Relaxed surfaces of TiAlAu2 (Fm-3m)

Miller indices refer to the conventional cell with roughly a = 6.4 Å. A slab's termination, or an adsorbate's site, needn't be the most stable one. Unless it was free, the lattice is the bulk crystal's, which may come from another functional.

A (111) slab (8 Al, 16 Au and 8 Ti atoms), relaxed in r2SCAN:
32
Lattice="4.5338 0 0 0 7.8527 0 0 0 29.5073" pbc="T T F"
Al 0 2.402 7.8
Au 2.267 1.15 8.199
Au 0 4.953 8.511
Ti 2.267 3.646 9.105
Ti 0 7.743 9.19
Au 2.267 6.375 9.423
Au 0 2.44 10.509
Al 2.267 1.042 10.924
Al 0 5.147 11.082
Au 2.267 3.8 11.847
Au 0 7.705 11.975
Ti 2.267 6.349 12.737
Ti 0 2.553 13.159
Au 2.267 1.108 13.612
Au 0 5.266 13.994
Al 2.267 3.891 14.7
Al 0 0.036 14.807
Au 2.267 6.513 15.513
Au 0 2.819 15.896
Ti 2.267 1.374 16.348
Ti 0 5.431 16.77
Au 2.267 4.075 17.533
Au 0 0.126 17.66
Al 2.267 6.632 18.425
Al 0 2.885 18.583
Au 2.267 1.487 18.998
Au 0 5.404 20.085
Ti 2.267 4.036 20.317
Ti 0 0.281 20.402
Au 2.267 6.827 20.996
Au 0 2.776 21.308
Al 2.267 1.524 21.707

A (111) slab (4 Al, 8 Au and 4 Ti atoms), relaxed in r2SCAN with the first 6 atoms held:
16
Lattice="4.5338 0 0 -2.2669 3.9264 0 0 0 28.5818" pbc="T T F"
Ti 0 2.618 11.977
Au 2.267 1.309 12.903
Al 0 0 13.828
Au 0 2.618 14.754
Ti 2.267 1.309 15.679
Au 0 0 16.605
Au 2.267 1.309 7.698
Ti 0 0 8.21
Au 0 2.618 9.132
Al 2.267 1.309 10.24
Au 0 0 10.947
Al 0 2.618 17.675
Au 2.267 1.309 18.304
Ti 0 0 19.615
Au 0 2.618 20.584
Al 2.267 1.309 20.963

A (110) slab (7 Al, 14 Au and 7 Ti atoms), relaxed in r2SCAN:
28
Lattice="4.5338 0 0 0 6.4117 0 0 0 28.3013" pbc="T T F"
Au 2.267 1.543 7.329
Au 2.267 4.869 7.329
Ti 0 0 7.418
Al 0 3.206 7.427
Ti 2.267 3.206 9.513
Al 2.267 0 9.587
Au 0 1.557 9.692
Au 0 4.855 9.692
Au 2.267 1.626 11.812
Au 2.267 4.786 11.812
Al 0 3.206 11.85
Ti 0 0 11.981
Al 2.267 0 14.151
Au 0 1.668 14.151
Ti 2.267 3.206 14.151
Au 0 4.743 14.151
Ti 0 0 16.32
Au 2.267 1.626 16.489
Al 0 3.206 16.451
Au 2.267 4.786 16.489
Au 0 1.557 18.609
Au 0 4.855 18.609
Al 2.267 0 18.715
Ti 2.267 3.206 18.788
Ti 0 0 20.884
Al 0 3.206 20.874
Au 2.267 1.543 20.973
Au 2.267 4.869 20.973

A (331) slab (14 Al, 28 Au and 14 Ti atoms), relaxed in r2SCAN with the first 22 atoms held:
56
Lattice="9.0676 0 0 2.2669 9.8811 0 0 0 24.9967" pbc="T T F"
Au 2.267 8.841 10.66
Au 6.801 8.841 10.66
Ti 4.534 7.281 11.027
Ti 9.068 7.281 11.027
Au 2.267 5.721 11.395
Au 6.801 5.721 11.395
Al 4.534 4.16 11.763
Al 9.068 4.16 11.763
Au 2.267 2.6 12.131
Au 6.801 2.6 12.131
Ti 4.534 1.04 12.498
Ti 9.068 1.04 12.498
Au 4.534 9.361 12.866
Au 9.068 9.361 12.866
Al 2.267 7.801 13.234
Al 6.801 7.801 13.234
Au 4.534 6.241 13.602
Au 9.068 6.241 13.602
Ti 2.267 4.681 13.969
Ti 6.801 4.681 13.969
Au 4.534 3.12 14.337
Au 9.068 3.12 14.337
Al 4.521 2.964 7.612
Au 2.319 1.483 7.975
Au 6.737 1.492 7.973
Ti 4.539 0.018 8.197
Ti 9.042 0.001 8.247
Au 4.524 5.412 8.441
Au 9.048 8.317 8.431
Au 4.529 8.398 8.487
Al 2.267 6.773 8.824
Al 6.782 6.793 8.811
Au 9.061 5.273 9.215
Au 9.059 2.451 9.398
Ti 2.391 3.819 9.446
Ti 6.652 3.822 9.449
Au 4.524 2.114 10.122
Al 2.195 0.543 10.364
Al 6.859 0.528 10.356
Al 2.339 1.537 14.633
Al 6.742 1.552 14.64
Au 2.277 9.847 14.875
Ti 9.216 8.14 15.548
Ti 4.41 8.143 15.551
Au 6.809 9.51 15.598
Au 6.807 6.688 15.782
Al 4.533 5.188 16.173
Al 9.086 5.169 16.186
Au 2.271 3.563 16.51
Au 6.82 3.644 16.565
Au 2.276 6.55 16.555
Ti 4.56 2.079 16.75
Ti 9.062 2.062 16.8
Au 2.215 0.597 17.021
Au 6.864 0.588 17.023
Al 2.279 8.997 17.384

A (311) slab (14 Al, 28 Au and 14 Ti atoms), relaxed in r2SCAN:
56
Lattice="4.5338 0 0 0 15.0369 0 0 0 28.2325" pbc="T T F"
Ti 0 14.992 7.749
Au 2.267 4.504 8.132
Au 0 12.193 8.093
Au 2.267 13.909 8.345
Al 0 9.553 8.446
Al 2.267 1.852 8.502
Au 0 6.545 8.807
Au 2.267 8.494 8.952
Ti 2.267 11.218 9.162
Ti 0 3.879 9.363
Au 0 1.317 9.897
Al 2.267 6.076 10.177
Al 0 13.636 10.287
Au 0 10.845 10.87
Ti 0 8.158 11.029
Au 2.267 3.333 11.053
Ti 2.267 0.522 11.303
Au 2.267 12.822 11.415
Au 0 5.391 11.695
Al 2.267 10.182 12.119
Al 0 2.726 12.316
Au 2.267 7.575 12.402
Au 0 0.081 12.715
Ti 0 12.392 13.086
Ti 2.267 4.948 13.254
Au 0 9.553 13.628
Au 2.267 2.118 13.819
Al 0 6.835 14.116
Al 2.267 14.353 14.116
Au 2.267 11.552 14.414
Au 0 4.117 14.605
Ti 2.267 8.722 14.979
Ti 0 1.278 15.147
Au 0 13.589 15.517
Au 2.267 6.095 15.83
Al 0 10.944 15.916
Al 2.267 3.488 16.113
Au 0 8.279 16.537
Au 2.267 0.848 16.817
Ti 2.267 13.148 16.93
Ti 0 5.512 17.203
Au 2.267 10.336 17.179
Au 0 2.824 17.363
Al 0 0.034 17.945
Al 2.267 7.594 18.055
Au 0 12.353 18.336
Ti 0 9.79 18.87
Ti 2.267 2.452 19.07
Au 2.267 5.176 19.281
Au 0 7.124 19.426
Al 2.267 11.818 19.73
Al 0 4.117 19.786
Au 2.267 14.797 19.887
Au 0 1.477 20.14
Au 2.267 9.166 20.101
Ti 0 13.715 20.483

A (211) slab (8 Al, 16 Au and 8 Ti atoms), relaxed in r2SCAN with the first 16 atoms held:
32
Lattice="4.5338 0 0 0 11.1055 0 0 0 23.8615" pbc="T T F"
Au 0 0.925 9.968
Ti 0 3.702 9.968
Au 0 6.478 9.968
Al 0 9.255 9.968
Ti 2.267 0 11.276
Au 2.267 2.776 11.276
Al 2.267 5.553 11.276
Au 2.267 8.329 11.276
Al 0 1.851 12.585
Au 0 4.627 12.585
Ti 0 7.404 12.585
Au 0 10.18 12.585
Au 2.267 0.925 13.894
Ti 2.267 3.702 13.894
Au 2.267 6.478 13.894
Al 2.267 9.255 13.894
Au 0 2.633 7.535
Al 0 5.512 7.49
Au 0 8.196 7.572
Ti 0 10.988 7.597
Au 2.267 4.397 7.799
Au 2.267 9.855 8.251
Al 2.267 1.66 8.466
Ti 2.267 7.063 8.556
Ti 0 0.34 15.305
Al 0 5.743 15.396
Au 0 8.654 15.611
Au 0 3.007 16.062
Au 2.267 4.771 16.326
Ti 2.267 7.521 16.264
Au 2.267 10.313 16.29
Al 2.267 1.892 16.371
